Relaxed structures: Pnma Ir3Si4(100) on Pm-3m ScAl3(100)

3 cells of Ir3Si4(100) on 4 of ScAl3(100), with [001] along [011]; the film is strained by +4.2% and −0.4% in the plane and −1.0% along its normal. The learned potential PET-MAD placed the film on the substrate, for up to three pairs of terminations. DFT then relaxed up to 6 Å on each side of the interface, with the rest of the substrate held and the rest of the film rigid, and the same atoms of each slab alone.

The interface (36 Al, 36 Ir, 12 Sc and 48 Si atoms), relaxed in r2SCAN+rVV10:
132
Lattice="4.0794 4.0794 0 -8.1589 8.1589 0 0 0 43.2" pbc="T T F"
Al -2.04 2.045 6.949
Al 2.039 2.045 6.949
Al -6.12 6.124 6.949
Al -2.04 6.124 6.949
Sc 0 0.003 6.97
Sc -4.08 4.083 6.97
Sc 0 4.083 6.97
Sc -4.08 8.162 6.97
Al 0 2.043 8.977
Al -2.038 4.086 8.978
Al 2.042 4.086 8.978
Al -4.079 6.122 8.977
Al 0 6.122 8.977
Al -6.117 8.165 8.978
Al -2.038 8.165 8.978
Al -4.079 10.202 8.977
Al -2.039 2.042 11.045
Al 2.041 2.042 11.045
Al -6.118 6.121 11.045
Al -2.039 6.121 11.045
Sc 0 0.001 11.052
Sc -4.08 4.08 11.052
Sc 0 4.08 11.052
Sc -4.08 8.16 11.052
Al 0.016 6.094 13.043
Al -2.056 8.158 13.032
Al -2.02 4.057 13.064
Al -4.084 6.146 13.055
Al -6.161 8.207 13.129
Al -4.109 10.233 13.14
Al 0.007 1.998 13.153
Al 2.064 4.055 13.162
Al -6.103 6.117 14.945
Al -2.031 6.152 15.047
Sc -0.006 8.157 14.97
Sc 0.006 4.099 15.104
Al 1.998 6.119 15.114
Sc -4.055 8.187 15.097
Al 1.933 1.939 15.318
Sc -4.19 12.098 15.538
Al -2.142 4.322 17.009
Al 0.018 6.26 17.148
Al -1.738 8.586 17.05
Al -0.422 2.198 17.187
Al -5.923 7.54 17.165
Al -3.378 6.622 17.432
Al 1.454 3.889 17.782
Al -4.302 9.515 17.756
Si -7.783 8.432 18.606
Si -2.2 3.011 18.973
Si -5.035 5.824 18.997
Ir -2.771 5.278 19.594
Ir 0.252 5.483 19.628
Ir -2.566 8.278 19.593
Ir -5.248 10.957 19.643
Ir 0.037 2.51 19.67
Ir -5.533 8.066 19.663
Si -0.34 7.695 20.168
Si 2.458 4.988 20.266
Si -3.064 10.488 20.261
Si -1.073 4.227 21.203
Si -3.809 6.967 21.209
Si -6.544 9.653 21.268
Si 0.755 6.073 22.036
Si -1.967 8.795 22.03
Si -4.681 11.521 22.059
Ir -3.615 4.432 22.332
Ir -0.867 1.734 22.376
Ir -6.311 7.173 22.37
Ir -0.634 4.704 23.522
Ir -3.334 7.41 23.518
Ir -6.063 10.133 23.539
Si 1.837 4.445 23.874
Si -0.876 7.161 23.864
Si -3.593 9.877 23.875
Si -0.392 2.227 24.655
Si -3.112 4.946 24.655
Si -5.831 7.666 24.655
Si 0.175 5.484 25.639
Si -2.545 8.204 25.639
Si -5.264 10.924 25.639
Ir -1.461 3.898 26.233
Ir 2.397 4.979 26.196
Ir -4.181 6.617 26.233
Ir -0.322 7.698 26.196
Ir -6.9 9.337 26.233
Ir -3.042 10.418 26.196
Si 0.763 3.388 27.218
Si -1.957 6.108 27.218
Si -4.677 8.828 27.218
Si -2.64 2.709 28.005
Si -5.359 5.429 28.005
Si -8.079 8.148 28.005
Ir -1.002 4.298 29.03
Ir 1.932 4.579 28.991
Ir -3.722 7.017 29.03
Ir -0.788 7.299 28.991
Ir -6.441 9.737 29.03
Ir -3.507 10.019 28.991
Si -0.506 2.083 29.583
Si -3.225 4.802 29.583
Si -5.945 7.522 29.583
Si 0.282 5.628 30.571
Si -2.437 8.348 30.571
Si -5.157 11.067 30.571
Si -1.576 3.762 31.364
Si -4.296 6.482 31.364
Si -7.015 9.201 31.364
Ir 2.755 5.377 31.683
Ir 0.035 8.097 31.683
Ir -2.685 10.816 31.683
Ir -0.239 5.105 32.866
Ir -2.959 7.825 32.866
Ir -5.679 10.545 32.866
Si 0.051 2.677 33.218
Si -2.669 5.397 33.218
Si -5.389 8.116 33.218
Si 2.248 4.881 33.947
Si -0.472 7.6 33.947
Si -3.192 10.32 33.947
Si -1.039 4.322 35.101
Si -3.758 7.041 35.101
Si -6.478 9.761 35.101
Ir 0.631 5.987 35.439
Ir -2.089 8.706 35.439
Ir -4.808 11.426 35.439
Ir -0.523 2.118 35.491
Ir -3.243 4.838 35.491
Ir -5.963 7.558 35.491
Si 1.198 3.832 36.286
Si -1.521 6.551 36.286
Si -4.241 9.271 36.286

The strained slab of Pnma Ir3Si4(100) alone (36 Ir and 48 Si atoms), relaxed in r2SCAN+rVV10:
84
Lattice="4.0794 4.0794 0 -8.1589 8.1589 0 0 0 30.72" pbc="T T F"
Si -2.16 3.172 6.678
Si -4.88 5.892 6.678
Si -7.599 8.611 6.678
Ir 0.221 5.553 7.505
Ir -2.499 8.273 7.505
Ir -5.218 10.992 7.505
Ir 0.012 2.625 7.554
Ir -2.707 5.345 7.554
Ir -5.427 8.064 7.554
Si 2.426 5.039 7.85
Si -0.293 7.759 7.85
Si -3.013 10.478 7.85
Si -1.107 4.225 9.009
Si -3.827 6.945 9.009
Si -6.546 9.665 9.009
Si 0.774 6.104 9.768
Si -1.946 8.823 9.768
Si -4.665 11.543 9.768
Ir -0.882 1.73 10.11
Ir -3.601 4.45 10.11
Ir -6.321 7.169 10.11
Ir -0.615 4.713 11.27
Ir -3.335 7.433 11.27
Ir -6.055 10.153 11.27
Si 1.848 4.453 11.605
Si -0.872 7.173 11.605
Si -3.592 9.893 11.605
Si -0.383 2.241 12.399
Si -3.102 4.961 12.399
Si -5.822 7.68 12.399
Si 0.184 5.499 13.383
Si -2.535 8.218 13.383
Si -5.255 10.938 13.383
Ir 2.407 4.993 13.94
Ir -0.313 7.713 13.94
Ir -3.032 10.432 13.94
Ir -1.451 3.912 13.977
Ir -4.171 6.632 13.977
Ir -6.891 9.351 13.977
Si 0.772 3.403 14.962
Si -1.947 6.122 14.962
Si -4.667 8.842 14.962
Si -2.63 2.723 15.749
Si -5.35 5.443 15.749
Si -8.069 8.163 15.749
Ir 1.942 4.594 16.735
Ir -0.778 7.313 16.735
Ir -3.498 10.033 16.735
Ir -0.992 4.312 16.774
Ir -3.712 7.032 16.774
Ir -6.432 9.751 16.774
Si -0.496 2.097 17.327
Si -3.216 4.817 17.327
Si -5.935 7.537 17.327
Si 0.292 5.643 18.315
Si -2.428 8.362 18.315
Si -5.147 11.082 18.315
Si -1.567 3.776 19.108
Si -4.286 6.496 19.108
Si -7.006 9.216 19.108
Ir 2.764 5.391 19.427
Ir 0.045 8.111 19.427
Ir -2.675 10.831 19.427
Ir -0.23 5.12 20.61
Ir -2.949 7.839 20.61
Ir -5.669 10.559 20.61
Si 0.06 2.692 20.962
Si -2.659 5.411 20.962
Si -5.379 8.131 20.962
Si 2.257 4.895 21.69
Si -0.462 7.615 21.69
Si -3.182 10.334 21.69
Si -1.029 4.336 22.845
Si -3.749 7.056 22.845
Si -6.468 9.775 22.845
Ir -0.514 2.133 23.235
Ir -3.233 4.853 23.235
Ir 0.641 6.001 23.183
Ir -5.953 7.572 23.235
Ir -2.079 8.721 23.183
Ir -4.798 11.44 23.183
Si 1.208 3.846 24.03
Si -1.512 6.566 24.03
Si -4.231 9.285 24.03

The interface (36 Al, 36 Ir, 12 Sc and 48 Si atoms), relaxed in r2SCAN+rVV10:
132
Lattice="4.0794 4.0794 0 -8.1589 8.1589 0 0 0 43.2" pbc="T T F"
Al 0.001 2.037 6.942
Al -2.042 4.082 6.941
Al 2.038 4.082 6.941
Al -4.079 6.117 6.942
Al 0.001 6.117 6.942
Al -6.121 8.161 6.941
Al -2.042 8.161 6.941
Al -4.079 10.196 6.942
Al -2.041 2.041 8.983
Al 2.039 2.041 8.983
Sc -0.002 4.078 9.041
Sc 4.077 4.078 9.041
Al -6.12 6.12 8.983
Al -2.041 6.12 8.983
Sc -4.081 8.158 9.041
Sc -0.002 8.158 9.041
Al -0.002 2.039 11.071
Al -2.039 4.08 11.071
Al 2.04 4.08 11.071
Al -4.082 6.118 11.071
Al -0.002 6.118 11.071
Al -6.119 8.159 11.071
Al -2.039 8.159 11.071
Al -4.082 10.198 11.071
Sc -0.01 0.01 13.112
Al 2.025 2.048 13.09
Sc -4.071 4.07 13.113
Al -6.119 6.121 13.119
Al -2.033 6.106 13.089
Al 2.036 6.116 13.133
Sc -4.079 8.161 13.101
Sc -0.001 4.079 13.153
Al -4.039 6.118 15.109
Al -2.037 8.095 15.12
Al -6.123 8.203 15.11
Al -4.145 10.205 15.12
Al 0.021 2.034 15.206
Al -2.047 4.102 15.203
Al 2.045 4.09 15.215
Al 0.008 6.125 15.213
Al -2.117 10.122 16.837
Sc -4.154 4.213 17.178
Sc -8.024 8.084 17.186
Sc -4.105 8.14 17.16
Sc -0.03 4.058 17.286
Al 1.964 6.045 17.294
Al -1.974 6.203 17.327
Al -6.043 10.271 17.324
Si 0.083 1.731 19
Si -2.364 4.18 19.002
Si -5.39 6.868 18.958
Ir 2.517 3.994 19.551
Ir -3.162 6.392 19.613
Ir -0.104 6.615 19.553
Ir -5.864 9.095 19.613
Ir -2.904 9.354 19.563
Ir -0.331 3.765 20.046
Si -0.695 8.787 20.162
Si -3.47 11.562 20.165
Si 2.021 6.118 20.34
Si 1.388 2.584 21.243
Si -1.514 5.483 21.244
Si -4.178 8.078 21.201
Si -2.369 9.889 22.012
Si 3.082 4.46 22.065
Si 0.359 7.18 22.064
Ir -4.016 5.511 22.347
Ir -6.747 8.245 22.348
Ir -1.335 2.768 22.471
Ir 1.714 3.036 23.547
Ir -1.064 5.812 23.547
Ir -3.753 8.504 23.521
Si 1.408 5.504 23.917
Si -1.298 8.262 23.883
Si -3.991 10.956 23.883
Si -0.807 3.308 24.676
Si -3.527 6.027 24.676
Si -6.246 8.747 24.676
Si 2.479 3.846 25.659
Si -0.24 6.565 25.659
Si -2.96 9.285 25.659
Ir 1.983 6.06 26.216
Ir -0.737 8.78 26.216
Ir -3.457 11.499 26.216
Ir 0.844 2.259 26.254
Ir -1.876 4.979 26.254
Ir -4.595 7.698 26.254
Si 0.348 4.469 27.239
Si -2.372 7.189 27.239
Si -5.091 9.909 27.239
Si -0.335 1.071 28.026
Si -3.055 3.79 28.026
Si -5.774 6.51 28.026
Ir 1.517 5.661 29.012
Ir -1.203 8.38 29.012
Ir -3.922 11.1 29.012
Ir 1.303 2.659 29.051
Ir -1.417 5.379 29.051
Ir -4.137 8.098 29.051
Si -0.921 3.164 29.604
Si -3.64 5.884 29.604
Si -6.36 8.603 29.604
Si 2.587 3.99 30.592
Si -0.133 6.709 30.592
Si -2.852 9.429 30.592
Si 0.729 2.124 31.385
Si -1.991 4.843 31.385
Si -4.711 7.563 31.385
Ir -1.74 2.379 31.704
Ir -4.459 5.098 31.704
Ir -7.179 7.818 31.704
Ir 2.065 3.467 32.887
Ir -0.654 6.186 32.887
Ir -3.374 8.906 32.887
Si -0.364 3.758 33.239
Si -3.084 6.478 33.239
Si -5.804 9.198 33.239
Si 1.833 5.962 33.967
Si -0.887 8.681 33.967
Si -3.607 11.401 33.967
Si 1.266 2.683 35.122
Si -1.454 5.403 35.122
Si -4.173 8.122 35.122
Ir -0.938 3.2 35.512
Ir 2.936 4.348 35.46
Ir -3.658 5.919 35.512
Ir 0.216 7.068 35.46
Ir -6.378 8.639 35.512
Ir -2.503 9.787 35.46
Si 0.783 4.913 36.307
Si -1.936 7.632 36.307
Si -4.656 10.352 36.307

The interface (36 Al, 36 Ir, 12 Sc and 48 Si atoms), relaxed in r2SCAN+rVV10:
132
Lattice="4.0794 4.0794 0 -8.1589 8.1589 0 0 0 43.2" pbc="T T F"
Al -2.04 2.045 6.84
Al 2.039 2.045 6.84
Al -6.12 6.124 6.84
Al -2.04 6.124 6.84
Sc 0 0.003 6.862
Sc -4.08 4.083 6.862
Sc 0 4.083 6.862
Sc -4.08 8.162 6.862
Al 0 2.043 8.869
Al -2.038 4.086 8.869
Al 2.042 4.086 8.869
Al -4.079 6.122 8.869
Al 0 6.122 8.869
Al -6.117 8.165 8.869
Al -2.038 8.165 8.869
Al -4.079 10.202 8.869
Sc 0 0.001 10.943
Al -2.039 2.042 10.936
Al 2.041 2.042 10.936
Sc -4.08 4.08 10.943
Sc 0 4.08 10.943
Al -6.118 6.121 10.936
Al -2.039 6.121 10.936
Sc -4.08 8.16 10.943
Al 0.007 2.016 12.978
Al -2.061 4.083 12.981
Al 2.043 4.075 12.97
Al -4.056 6.134 12.995
Al -0.003 6.12 12.972
Al -6.1 8.178 12.994
Al -2.026 8.154 12.982
Al -4.08 10.208 12.98
Sc 0.012 4.082 14.926
Al 2.02 2.057 15.047
Al -6.048 6.187 14.969
Sc -0.053 8.106 15.049
Sc -4.123 12.177 15.043
Al -2.017 6.089 15.058
Al 2.021 6.092 15.085
Sc -3.961 8.268 15.064
Al -4.084 6.196 16.817
Al -6.031 8.174 16.821
Al 0.034 1.991 16.928
Al -2.074 4.094 16.939
Al 1.909 4.063 17.267
Al 0.005 5.96 17.262
Al -1.866 7.887 17.631
Al -4.317 10.353 17.627
Ir -4.374 7.816 18.931
Si -1.128 2.901 18.98
Si -4.022 5.411 19.05
Si -6.779 8.15 19.061
Ir 1.214 2.351 19.155
Ir -1.669 5.242 19.165
Ir 1.431 5.461 19.998
Ir -1.424 8.066 20.198
Ir -4.123 10.749 20.201
Si -0.329 0.982 20.571
Si -3.04 3.7 20.575
Si -5.789 6.392 20.582
Si -3.922 8.258 21.286
Si 1.529 2.804 21.413
Si -1.215 5.552 21.421
Si 2.005 6.028 22.257
Si -0.68 8.781 22.345
Si -3.401 11.501 22.343
Ir 0.155 1.479 22.887
Ir -2.543 4.178 22.89
Ir 0.411 4.434 22.882
Ir -5.242 6.941 22.854
Ir -2.303 7.184 22.906
Ir -5.001 9.88 22.907
Si 2.648 3.955 23.906
Si -0.066 6.667 23.906
Si -2.766 9.415 23.906
Si -0.738 3.276 24.687
Si -3.458 5.995 24.687
Si -6.178 8.715 24.687
Ir -0.246 1.067 25.673
Ir -2.966 3.786 25.673
Ir 0.899 4.864 25.712
Ir -5.685 6.506 25.673
Ir -1.82 7.584 25.712
Ir -4.54 10.303 25.712
Si 1.396 2.65 26.265
Si -1.324 5.369 26.265
Si -4.044 8.089 26.265
Si -1.896 2.115 27.253
Si -4.616 4.835 27.253
Si -7.335 7.555 27.253
Si 0.325 4.329 28.046
Si -2.394 7.048 28.046
Si -5.114 9.768 28.046
Ir 0.577 1.861 28.368
Ir -2.143 4.581 28.368
Ir -4.863 7.301 28.368
Ir 1.692 5.703 29.554
Ir -1.027 8.423 29.554
Ir -3.747 11.142 29.554
Si 1.939 3.233 29.878
Si -0.781 5.953 29.878
Si -3.501 8.673 29.878
Si 0.071 1.376 30.669
Si -2.649 4.095 30.669
Si -5.369 6.815 30.669
Si 0.883 4.908 31.663
Si -1.837 7.628 31.663
Si -4.556 10.348 31.663
Ir -1.568 2.459 32.197
Ir 1.385 2.693 32.223
Ir -4.287 5.178 32.197
Ir -1.334 5.413 32.223
Ir -7.007 7.898 32.197
Ir -4.054 8.132 32.223
Si 3.001 4.304 33.236
Si 0.282 7.023 33.236
Si -2.438 9.743 33.236
Si -0.436 3.594 34.032
Si -3.155 6.314 34.032
Si -5.875 9.034 34.032
Ir 2.02 6.042 34.936
Ir -0.699 8.761 34.936
Ir -3.419 11.481 34.936
Ir 1.777 3.087 35.049
Ir -0.942 5.807 35.049
Ir -3.662 8.526 35.049
Si 0.14 1.444 35.55
Si -2.58 4.163 35.55
Si -5.299 6.883 35.55
Si 0.74 4.768 36.413
Si -1.98 7.487 36.413
Si -4.699 10.207 36.413

The strained slab of Pnma Ir3Si4(100) alone (36 Ir and 48 Si atoms), relaxed in r2SCAN+rVV10:
84
Lattice="4.0794 4.0794 0 -8.1589 8.1589 0 0 0 30.72" pbc="T T F"
Si -1.31 2.689 6.565
Si -4.031 5.407 6.564
Si -6.749 8.129 6.565
Ir 0.973 2.253 6.858
Ir -1.747 4.973 6.858
Ir -4.465 7.691 6.858
Ir 1.367 5.366 7.938
Ir -1.354 8.085 7.938
Ir -4.073 10.806 7.938
Si -0.355 0.925 8.244
Si -3.075 3.644 8.244
Si -5.794 6.364 8.244
Si 1.548 2.828 9.021
Si -1.171 5.548 9.021
Si -3.891 8.267 9.021
Si 2.065 6.065 10.024
Si -0.654 8.785 10.024
Si -3.374 11.505 10.024
Ir 0.206 1.487 10.568
Ir -2.514 4.206 10.568
Ir 0.445 4.448 10.612
Ir -5.234 6.926 10.568
Ir -2.275 7.168 10.612
Ir -4.994 9.887 10.612
Si 2.678 3.96 11.593
Si -0.042 6.679 11.593
Si -2.762 9.399 11.593
Si -0.724 3.274 12.385
Si -3.444 5.994 12.385
Si -6.164 8.713 12.385
Ir -0.232 1.065 13.372
Ir -2.952 3.784 13.372
Ir 0.914 4.862 13.411
Ir -5.671 6.504 13.372
Ir -1.806 7.582 13.411
Ir -4.526 10.302 13.411
Si 1.41 2.648 13.963
Si -1.31 5.367 13.963
Si -4.029 8.087 13.963
Si -1.882 2.114 14.952
Si -4.601 4.833 14.952
Si -7.321 7.553 14.952
Si 0.339 4.327 15.745
Si -2.38 7.046 15.745
Si -5.1 9.766 15.745
Ir 0.591 1.859 16.066
Ir -2.129 4.579 16.066
Ir -4.848 7.299 16.066
Ir 1.707 5.701 17.253
Ir -1.013 8.421 17.253
Ir -3.732 11.14 17.253
Si 1.953 3.231 17.576
Si -0.767 5.951 17.576
Si -3.486 8.671 17.576
Si 0.085 1.374 18.368
Si -2.635 4.093 18.368
Si -5.354 6.813 18.368
Si 0.897 4.906 19.361
Si -1.822 7.626 19.361
Si -4.542 10.346 19.361
Ir -1.553 2.457 19.895
Ir 1.4 2.691 19.922
Ir -4.273 5.176 19.895
Ir -1.32 5.411 19.922
Ir -6.993 7.896 19.895
Ir -4.04 8.13 19.922
Si 3.015 4.302 20.934
Si 0.296 7.022 20.934
Si -2.424 9.741 20.934
Si -0.421 3.592 21.73
Si -3.141 6.312 21.73
Si -5.861 9.032 21.73
Ir 2.034 6.04 22.634
Ir -0.685 8.76 22.634
Ir -3.405 11.479 22.634
Ir 1.792 3.085 22.747
Ir -0.928 5.805 22.747
Ir -3.648 8.524 22.747
Si 0.154 1.442 23.248
Si -2.565 4.162 23.248
Si -5.285 6.881 23.248
Si 0.754 4.766 24.112
Si -1.966 7.485 24.112
Si -4.685 10.205 24.112
